Relaxed structures from a DFT study of Mn at the Σ5 (310)[001] symmetric tilt grain boundary in fcc Cu

They can include metastable forms and reference structures, such as a clean host or a free molecule. Learned potentials proposed many of the starting structures, and made any amorphous part.

A slab (Cu159Mn, net moment 4.7 μB), relaxed in r2SCAN with the first 24 atoms held:
160
Lattice="7.1513 5.6536 0 -7.1513 5.6536 0 0 0 35.08" pbc="T T F"
Cu -0.896 1.426 16.55
Cu -4.472 7.081 16.55
Cu -0.896 7.08 16.55
Cu 2.679 7.08 16.55
Cu -2.684 3.153 16.962
Cu 0.891 3.153 16.962
Cu -2.684 8.807 16.962
Cu 0.891 8.807 16.962
Cu 0.891 0.918 18.105
Cu -4.472 4.739 18.09
Cu -0.896 4.739 18.09
Cu 2.679 4.74 18.09
Cu -2.684 6.572 18.105
Cu 0.891 6.572 18.105
Cu 4.467 6.572 18.105
Cu -0.896 10.393 18.09
Cu -2.684 3.146 19.253
Cu 0.891 3.147 19.253
Cu -2.684 8.8 19.253
Cu 0.891 8.8 19.253
Cu -0.896 1.416 19.671
Cu -4.472 7.071 19.671
Cu -0.896 7.07 19.671
Cu 2.679 7.07 19.671
Cu -4.519 4.805 6.479
Cu -0.839 4.805 6.481
Cu 2.656 4.88 6.497
Cu -0.861 10.534 6.496
Mn -2.679 6.612 6.759
Cu 0.924 0.876 6.99
Cu 0.871 6.529 6.991
Cu 4.473 6.516 7.001
Cu -0.881 2.538 7.484
Cu 2.633 2.603 7.509
Cu 2.676 8.191 7.484
Cu -0.838 8.257 7.508
Cu -2.679 4.221 7.968
Cu 4.474 4.216 7.988
Cu 0.887 4.243 8.053
Cu 0.907 9.897 8.053
Cu -4.447 5.987 8.613
Cu -0.91 5.987 8.613
Cu 2.681 5.975 8.638
Cu 6.264 5.974 8.637
Cu 0.89 2.019 9.206
Cu -2.679 7.683 9.173
Cu 0.903 7.674 9.207
Cu 4.472 7.675 9.191
Cu -4.457 3.71 9.747
Cu -0.902 3.71 9.747
Cu 2.687 3.714 9.769
Cu -0.895 9.367 9.769
Cu -6.25 5.393 10.319
Cu -2.68 5.392 10.292
Cu 0.89 5.393 10.319
Cu 4.472 5.389 10.309
Cu -0.895 1.434 10.886
Cu -4.462 7.089 10.877
Cu -0.896 7.089 10.877
Cu 2.688 7.088 10.886
Cu -2.68 3.132 11.454
Cu 0.892 3.133 11.456
Cu -2.68 8.785 11.459
Cu 0.899 8.786 11.456
Cu -4.463 4.827 12.017
Cu -0.898 4.827 12.016
Cu 2.684 4.829 12.023
Cu -0.893 10.482 12.024
Cu 0.898 0.863 12.577
Cu -2.681 6.514 12.573
Cu 0.892 6.516 12.577
Cu 4.471 6.515 12.581
Cu -0.894 2.562 13.146
Cu 2.682 2.562 13.143
Cu -0.894 8.216 13.143
Cu 2.683 8.216 13.147
Cu -2.683 4.261 13.72
Cu 0.891 4.262 13.719
Cu 4.468 4.261 13.722
Cu 0.895 9.915 13.718
Cu -4.47 5.954 14.285
Cu -0.897 5.955 14.285
Cu 2.678 5.955 14.286
Cu 6.257 5.955 14.286
Cu 0.893 1.977 14.824
Cu -2.684 7.63 14.822
Cu 0.891 7.631 14.824
Cu 4.468 7.63 14.825
Cu -4.472 3.718 15.404
Cu -0.896 3.718 15.404
Cu 2.679 3.718 15.403
Cu -0.895 9.371 15.403
Cu -6.258 5.379 16.006
Cu -2.684 5.379 16.007
Cu 0.891 5.379 16.006
Cu 4.468 5.379 16.006
Cu -6.26 5.373 20.199
Cu -2.685 5.373 20.199
Cu 0.891 5.373 20.2
Cu 4.467 5.373 20.2
Cu -4.472 3.712 20.801
Cu -0.897 3.712 20.802
Cu 2.679 3.713 20.801
Cu -0.896 9.366 20.802
Cu 0.893 1.97 21.392
Cu -2.683 7.623 21.393
Cu 0.893 7.623 21.393
Cu 4.468 7.623 21.393
Cu -4.47 5.944 21.931
Cu -0.894 5.944 21.931
Cu 2.682 5.944 21.932
Cu 6.257 5.944 21.931
Cu -2.682 4.255 22.488
Cu 0.894 4.255 22.487
Cu 4.47 4.255 22.488
Cu 0.894 9.909 22.487
Cu -0.893 2.56 23.066
Cu 2.682 2.56 23.066
Cu -0.893 8.213 23.066
Cu 2.682 8.213 23.066
Cu 0.894 0.859 23.636
Cu -2.682 6.513 23.636
Cu 0.894 6.513 23.636
Cu 4.47 6.513 23.636
Cu -4.47 4.822 24.195
Cu -0.894 4.822 24.195
Cu 2.681 4.822 24.195
Cu -0.894 10.475 24.195
Cu -2.682 3.127 24.762
Cu 0.894 3.127 24.762
Cu -2.682 8.78 24.762
Cu 0.894 8.78 24.762
Cu -0.893 1.441 25.332
Cu -4.469 7.094 25.332
Cu -0.893 7.094 25.332
Cu 2.682 7.094 25.332
Cu -6.257 5.412 25.892
Cu -2.681 5.412 25.892
Cu 0.894 5.412 25.891
Cu 4.47 5.412 25.891
Cu -4.468 3.712 26.441
Cu -0.892 3.712 26.441
Cu 2.683 3.712 26.442
Cu -0.892 9.366 26.442
Cu 0.897 1.957 27.066
Cu -2.679 7.611 27.066
Cu 0.897 7.611 27.066
Cu 4.473 7.611 27.066
Cu -4.467 5.944 27.605
Cu -0.892 5.944 27.606
Cu 2.684 5.944 27.606
Cu 6.259 5.944 27.606
Cu -2.679 4.256 28.078
Cu 0.897 4.256 28.078
Cu 4.472 4.256 28.078
Cu 0.897 9.91 28.078
Cu -0.891 2.603 28.579
Cu 2.684 2.603 28.579
Cu -0.891 8.257 28.579
Cu 2.684 8.257 28.579

A slab (Cu160Mn, net moment 4.8 μB), relaxed in r2SCAN with the first 24 atoms held:
161
Lattice="7.1513 5.6536 0 -7.1513 5.6536 0 0 0 35.08" pbc="T T F"
Cu -0.896 1.426 16.55
Cu -4.472 7.081 16.55
Cu -0.896 7.08 16.55
Cu 2.679 7.08 16.55
Cu -2.684 3.153 16.962
Cu 0.891 3.153 16.962
Cu -2.684 8.807 16.962
Cu 0.891 8.807 16.962
Cu 0.891 0.918 18.105
Cu -4.472 4.739 18.09
Cu -0.896 4.739 18.09
Cu 2.679 4.74 18.09
Cu -2.684 6.572 18.105
Cu 0.891 6.572 18.105
Cu 4.467 6.572 18.105
Cu -0.896 10.393 18.09
Cu -2.684 3.146 19.253
Cu 0.891 3.147 19.253
Cu -2.684 8.8 19.253
Cu 0.891 8.8 19.253
Cu -0.896 1.416 19.671
Cu -4.472 7.071 19.671
Cu -0.896 7.07 19.671
Cu 2.679 7.07 19.671
Cu -4.465 4.874 6.498
Cu -0.889 4.875 6.496
Cu 2.686 4.874 6.496
Cu -0.889 10.527 6.497
Cu 0.899 0.873 7
Cu -2.677 6.527 7.001
Cu 0.899 6.527 7
Cu 4.475 6.527 7.001
Cu -0.889 2.56 7.477
Cu 2.686 2.56 7.476
Cu -0.889 8.213 7.477
Cu 2.687 8.213 7.477
Cu -2.677 4.227 8.012
Cu 0.899 4.227 8.011
Cu 4.474 4.226 8.011
Cu 0.899 9.88 8.012
Cu -4.466 5.982 8.636
Cu -0.89 5.981 8.636
Cu 2.686 5.981 8.635
Cu 6.262 5.981 8.636
Cu 0.897 2.028 9.193
Cu -2.678 7.682 9.193
Cu 0.897 7.681 9.193
Cu 4.473 7.681 9.193
Cu -0.891 3.71 9.75
Cu 2.684 3.709 9.749
Cu -0.891 9.363 9.75
Cu -4.467 3.709 9.75
Cu -6.255 5.392 10.312
Cu -2.679 5.393 10.312
Cu 0.897 5.392 10.311
Cu 4.472 5.392 10.311
Cu -0.891 1.436 10.884
Cu -4.467 7.09 10.884
Cu -0.892 7.09 10.884
Cu 2.685 7.09 10.884
Cu -2.679 3.132 11.454
Cu 0.896 3.133 11.454
Cu -2.68 8.786 11.454
Cu 0.896 8.786 11.454
Cu -4.467 4.827 12.017
Cu -0.892 4.827 12.017
Cu 2.684 4.827 12.017
Cu -0.892 10.48 12.017
Cu 0.895 0.863 12.579
Cu -2.68 6.516 12.578
Cu 0.895 6.516 12.577
Cu 4.471 6.516 12.578
Cu -0.893 2.563 13.146
Cu 2.683 2.563 13.146
Cu -0.893 8.216 13.144
Cu 2.683 8.216 13.144
Cu -2.682 4.261 13.719
Cu 0.893 4.261 13.719
Cu 4.469 4.261 13.719
Cu 0.893 9.915 13.718
Cu -4.471 5.954 14.284
Cu -0.895 5.954 14.284
Cu 2.68 5.954 14.284
Cu 6.256 5.954 14.284
Cu 0.892 1.977 14.825
Cu -2.683 7.63 14.824
Cu 0.892 7.63 14.823
Cu 4.467 7.631 14.824
Cu -4.472 3.717 15.404
Cu -0.896 3.718 15.405
Cu 2.679 3.718 15.405
Cu -0.896 9.371 15.403
Cu -6.259 5.379 16.005
Cu -2.684 5.379 16.007
Cu 0.892 5.379 16.006
Cu 4.468 5.379 16.006
Cu -6.26 5.372 20.202
Cu -2.684 5.372 20.2
Cu 0.891 5.373 20.201
Cu 4.466 5.372 20.199
Cu -4.473 3.711 20.804
Cu -0.897 3.71 20.804
Cu 2.679 3.711 20.803
Cu -0.896 9.365 20.803
Cu 0.892 1.969 21.388
Cu -2.683 7.623 21.393
Cu 0.892 7.623 21.394
Cu 4.467 7.622 21.393
Cu -4.47 5.944 21.931
Cu -0.895 5.945 21.93
Cu 2.681 5.945 21.93
Cu 6.255 5.944 21.931
Cu -2.682 4.253 22.486
Cu 0.893 4.253 22.486
Cu 4.47 4.253 22.487
Cu 0.893 9.908 22.492
Cu -0.894 2.556 23.069
Cu 2.681 2.557 23.069
Cu -0.892 8.212 23.068
Cu 2.679 8.212 23.069
Cu 0.894 0.858 23.629
Cu -2.681 6.511 23.636
Cu 0.894 6.508 23.641
Cu 4.468 6.51 23.638
Cu -4.469 4.821 24.196
Cu -0.891 4.82 24.188
Cu 2.679 4.82 24.188
Cu -0.896 10.474 24.195
Cu -2.683 3.123 24.76
Cu 0.894 3.125 24.76
Cu -2.681 8.777 24.759
Cu 0.893 8.778 24.769
Cu -0.898 1.435 25.338
Cu -4.464 7.088 25.337
Cu -0.89 7.086 25.333
Cu 2.677 7.086 25.333
Cu -6.258 5.405 25.884
Cu -2.679 5.405 25.89
Cu 0.894 5.397 25.906
Cu 4.466 5.406 25.891
Cu -4.47 3.71 26.44
Cu -0.9 3.718 26.44
Cu 2.691 3.718 26.44
Cu -0.892 9.363 26.441
Cu 0.897 1.99 27.025
Cu -2.666 7.613 27.058
Cu 0.895 7.609 27.067
Cu 4.458 7.613 27.058
Cu -4.437 5.934 27.632
Cu -0.89 5.941 27.615
Cu 2.681 5.942 27.616
Cu 6.228 5.933 27.631
Cu 0.896 4.242 28.113
Cu -2.675 4.254 28.087
Cu 4.467 4.254 28.088
Cu 0.895 9.91 28.116
Cu -0.912 2.585 28.593
Cu 2.705 2.584 28.593
Cu -0.891 8.262 28.587
Cu 2.681 8.263 28.586
Mn 0.895 0.877 29.33

A slab (Cu159Mn, net moment 4.8 μB), relaxed in r2SCAN with the first 24 atoms held:
160
Lattice="7.1513 5.6536 0 -7.1513 5.6536 0 0 0 35.08" pbc="T T F"
Cu -0.896 1.426 16.55
Cu -4.472 7.081 16.55
Cu -0.896 7.08 16.55
Cu 2.679 7.08 16.55
Cu -2.684 3.153 16.962
Cu 0.891 3.153 16.962
Cu -2.684 8.807 16.962
Cu 0.891 8.807 16.962
Cu 0.891 0.918 18.105
Cu -4.472 4.739 18.09
Cu -0.896 4.739 18.09
Cu 2.679 4.74 18.09
Cu -2.684 6.572 18.105
Cu 0.891 6.572 18.105
Cu 4.467 6.572 18.105
Cu -0.896 10.393 18.09
Cu -2.684 3.146 19.253
Cu 0.891 3.147 19.253
Cu -2.684 8.8 19.253
Cu 0.891 8.8 19.253
Cu -0.896 1.416 19.671
Cu -4.472 7.071 19.671
Cu -0.896 7.07 19.671
Cu 2.679 7.07 19.671
Cu -4.465 4.873 6.498
Cu -0.889 4.873 6.497
Cu 2.687 4.873 6.498
Cu -0.889 10.527 6.498
Cu 0.899 0.873 7.001
Cu -2.677 6.526 7.001
Cu 0.899 6.526 7.001
Cu 4.475 6.527 7.002
Cu -0.889 2.56 7.478
Cu 2.687 2.559 7.477
Cu -0.889 8.213 7.477
Cu 2.687 8.213 7.478
Cu -2.677 4.226 8.012
Cu 0.899 4.226 8.012
Cu 4.475 4.226 8.013
Cu 0.899 9.88 8.013
Cu -4.465 5.981 8.636
Cu -0.89 5.981 8.636
Cu 2.686 5.981 8.636
Cu 6.262 5.981 8.636
Cu 0.897 2.027 9.194
Cu -2.678 7.681 9.193
Cu 0.898 7.681 9.193
Cu 4.473 7.681 9.194
Cu -4.467 3.709 9.751
Cu -0.891 3.709 9.751
Cu 2.684 3.709 9.75
Cu -0.891 9.363 9.751
Cu -6.255 5.392 10.312
Cu -2.679 5.392 10.312
Cu 0.896 5.392 10.312
Cu 4.472 5.392 10.312
Cu -0.891 1.436 10.884
Cu -4.467 7.089 10.884
Cu -0.891 7.089 10.884
Cu 2.684 7.089 10.885
Cu -2.68 3.132 11.455
Cu 0.896 3.132 11.454
Cu -2.68 8.785 11.454
Cu 0.896 8.786 11.454
Cu -4.467 4.827 12.017
Cu -0.892 4.826 12.018
Cu 2.684 4.827 12.017
Cu -0.892 10.48 12.017
Cu 0.895 0.862 12.578
Cu -2.68 6.515 12.579
Cu 0.895 6.515 12.579
Cu 4.471 6.516 12.579
Cu -0.893 2.562 13.145
Cu 2.683 2.562 13.145
Cu -0.893 8.216 13.145
Cu 2.683 8.216 13.145
Cu -2.682 4.261 13.719
Cu 0.893 4.261 13.719
Cu 4.469 4.261 13.718
Cu 0.894 9.915 13.718
Cu -4.471 5.954 14.285
Cu -0.895 5.954 14.285
Cu 2.68 5.954 14.284
Cu 6.256 5.954 14.284
Cu 0.892 1.977 14.824
Cu -2.683 7.631 14.825
Cu 0.892 7.63 14.825
Cu 4.468 7.63 14.824
Cu -4.472 3.718 15.404
Cu -0.896 3.718 15.404
Cu 2.68 3.717 15.404
Cu -0.896 9.371 15.404
Cu -6.259 5.379 16.006
Cu -2.684 5.379 16.006
Cu 0.892 5.379 16.006
Cu 4.468 5.379 16.006
Cu -6.26 5.372 20.202
Cu -2.685 5.373 20.2
Cu 0.891 5.373 20.2
Cu 4.466 5.372 20.202
Cu -4.473 3.712 20.803
Cu -0.897 3.712 20.802
Cu 2.679 3.712 20.803
Cu -0.897 9.366 20.8
Cu 0.892 1.97 21.393
Cu -2.683 7.623 21.391
Cu 0.892 7.623 21.391
Cu 4.468 7.623 21.393
Cu -4.469 5.944 21.931
Cu -0.895 5.943 21.931
Cu 2.681 5.944 21.931
Cu 6.257 5.944 21.929
Cu -2.681 4.254 22.488
Cu 0.893 4.254 22.488
Cu 4.471 4.253 22.491
Cu 0.893 9.907 22.491
Cu -0.893 2.558 23.067
Cu 2.684 2.559 23.068
Cu -0.894 8.214 23.064
Cu 2.68 8.212 23.068
Cu 0.893 0.857 23.634
Cu -2.68 6.514 23.635
Cu 0.892 6.514 23.635
Cu 4.471 6.51 23.634
Cu -4.468 4.82 24.192
Cu -0.894 4.82 24.197
Cu 2.68 4.821 24.193
Cu -0.894 10.474 24.196
Cu -2.68 3.12 24.762
Cu 0.892 3.12 24.762
Cu -2.679 8.781 24.771
Cu 0.892 8.781 24.771
Cu -0.893 1.43 25.337
Cu -4.468 7.092 25.329
Cu -0.893 7.099 25.333
Cu 2.681 7.092 25.329
Cu -6.252 5.414 25.889
Cu -2.68 5.408 25.886
Cu 0.893 5.407 25.886
Cu 4.465 5.413 25.889
Cu -4.46 3.71 26.436
Cu -0.893 3.693 26.438
Cu 2.675 3.71 26.436
Cu -0.892 9.365 26.468
Cu 0.904 1.949 27.076
Cu -2.662 7.619 27.073
Cu 0.88 7.619 27.072
Cu 4.466 7.602 27.076
Cu -0.892 5.926 27.589
Cu 6.26 5.933 27.625
Cu -4.441 5.957 27.603
Cu 2.658 5.956 27.602
Cu -2.678 4.25 28.08
Cu 0.894 4.25 28.079
Cu 4.443 4.284 28.072
Cu 0.927 9.938 28.073
Cu -0.892 2.597 28.581
Cu 2.705 2.61 28.585
Cu 2.664 8.263 28.584
Mn -0.891 8.244 28.809

A slab (Cu159Mn, net moment 4.6 μB), relaxed in r2SCAN with the first 24 atoms held:
160
Lattice="7.1513 5.6536 0 -7.1513 5.6536 0 0 0 35.08" pbc="T T F"
Cu -0.896 1.426 16.55
Cu -4.472 7.081 16.55
Cu -0.896 7.08 16.55
Cu 2.679 7.08 16.55
Cu -2.684 3.153 16.962
Cu 0.891 3.153 16.962
Cu -2.684 8.807 16.962
Cu 0.891 8.807 16.962
Cu 0.891 0.918 18.105
Cu -4.472 4.739 18.09
Cu -0.896 4.739 18.09
Cu 2.679 4.74 18.09
Cu -2.684 6.572 18.105
Cu 0.891 6.572 18.105
Cu 4.467 6.572 18.105
Cu -0.896 10.393 18.09
Cu -2.684 3.146 19.253
Cu 0.891 3.147 19.253
Cu -2.684 8.8 19.253
Cu 0.891 8.8 19.253
Cu -0.896 1.416 19.671
Cu -4.472 7.071 19.671
Cu -0.896 7.07 19.671
Cu 2.679 7.07 19.671
Cu -4.465 4.873 6.499
Cu -0.889 4.873 6.499
Cu 2.686 4.873 6.499
Cu -0.889 10.527 6.499
Cu 0.899 0.872 7.002
Cu -2.677 6.526 7.002
Cu 0.899 6.526 7.002
Cu 4.475 6.526 7.002
Cu -0.889 2.559 7.479
Cu 2.686 2.559 7.479
Cu -0.889 8.213 7.478
Cu 2.686 8.213 7.478
Cu -2.677 4.226 8.013
Cu 0.899 4.226 8.013
Cu 4.474 4.226 8.013
Cu 0.899 9.879 8.013
Cu -4.466 5.98 8.637
Cu -0.89 5.98 8.637
Cu 2.686 5.981 8.637
Cu 6.261 5.981 8.637
Cu 0.897 2.027 9.194
Cu -2.678 7.681 9.194
Cu 0.897 7.681 9.194
Cu 4.473 7.681 9.194
Cu -4.467 3.709 9.751
Cu -0.891 3.709 9.751
Cu 2.684 3.709 9.751
Cu -0.891 9.363 9.751
Cu -6.255 5.392 10.313
Cu -2.679 5.392 10.313
Cu 0.896 5.392 10.313
Cu 4.472 5.392 10.313
Cu -0.891 1.435 10.885
Cu -4.467 7.089 10.885
Cu -0.891 7.089 10.885
Cu 2.684 7.089 10.885
Cu -2.68 3.132 11.455
Cu 0.896 3.132 11.455
Cu -2.68 8.785 11.454
Cu 0.896 8.785 11.454
Cu -4.468 4.826 12.018
Cu -0.892 4.826 12.018
Cu 2.684 4.826 12.018
Cu -0.892 10.48 12.018
Cu 0.895 0.862 12.579
Cu -2.68 6.515 12.579
Cu 0.895 6.515 12.579
Cu 4.471 6.515 12.579
Cu -0.893 2.562 13.145
Cu 2.683 2.562 13.145
Cu -0.893 8.215 13.145
Cu 2.683 8.215 13.145
Cu -2.682 4.261 13.719
Cu 0.893 4.261 13.719
Cu 4.469 4.261 13.719
Cu 0.893 9.914 13.718
Cu -4.471 5.954 14.285
Cu -0.895 5.954 14.285
Cu 2.68 5.954 14.285
Cu 6.256 5.954 14.285
Cu 0.892 1.977 14.824
Cu -2.683 7.631 14.825
Cu 0.892 7.631 14.825
Cu 4.468 7.63 14.825
Cu -4.472 3.718 15.404
Cu -0.896 3.718 15.404
Cu 2.679 3.718 15.404
Cu -0.896 9.371 15.404
Cu -6.259 5.379 16.005
Cu -2.684 5.379 16.006
Cu 0.892 5.379 16.006
Cu 4.468 5.379 16.006
Cu -6.257 5.374 20.2
Cu -2.683 5.372 20.201
Cu 0.889 5.372 20.201
Cu 4.463 5.374 20.2
Cu -4.47 3.713 20.801
Cu -0.897 3.71 20.803
Cu 2.677 3.713 20.801
Cu -0.896 9.371 20.795
Cu 0.894 1.969 21.392
Cu -2.683 7.624 21.392
Cu 0.892 7.625 21.392
Cu 4.467 7.623 21.392
Cu -4.464 5.945 21.932
Cu -0.894 5.942 21.933
Cu 2.675 5.945 21.932
Cu 6.257 5.948 21.926
Cu -2.677 4.251 22.492
Cu 0.889 4.251 22.492
Cu 4.468 4.259 22.482
Cu 0.896 9.913 22.482
Cu -0.894 2.555 23.072
Cu 2.683 2.561 23.066
Cu -0.893 8.217 23.056
Cu 2.681 8.214 23.066
Cu 0.9 0.86 23.635
Cu -2.673 6.512 23.638
Cu 0.885 6.511 23.637
Cu 4.464 6.514 23.635
Cu -4.459 4.821 24.192
Cu -0.894 4.815 24.208
Cu 2.671 4.821 24.192
Cu -0.894 10.485 24.181
Cu -2.676 8.788 24.748
Cu 0.889 8.788 24.748
Cu -2.68 3.116 24.774
Cu 0.892 3.116 24.774
Cu -0.893 1.428 25.34
Cu -4.451 7.093 25.328
Cu -0.893 7.101 25.338
Cu 2.664 7.094 25.328
Cu -6.24 5.415 25.88
Cu -2.656 5.41 25.909
Cu 0.87 5.411 25.908
Cu 4.452 5.415 25.88
Cu -4.469 3.706 26.427
Cu 2.684 3.705 26.427
Cu -0.892 9.405 26.424
Cu -0.893 3.69 26.456
Cu 0.917 1.917 27.085
Cu 4.452 7.571 27.085
Cu -2.647 7.667 27.055
Cu 0.865 7.667 27.055
Cu 6.259 5.942 27.617
Cu -4.398 5.954 27.599
Cu 2.614 5.953 27.598
Mn -0.892 5.945 27.841
Cu -2.74 4.17 28.084
Cu 0.957 4.17 28.083
Cu 4.423 4.32 28.076
Cu 0.946 9.974 28.076
Cu -0.892 2.612 28.587
Cu 2.741 2.571 28.59
Cu 2.627 8.225 28.59
Cu -0.891 8.442 28.611
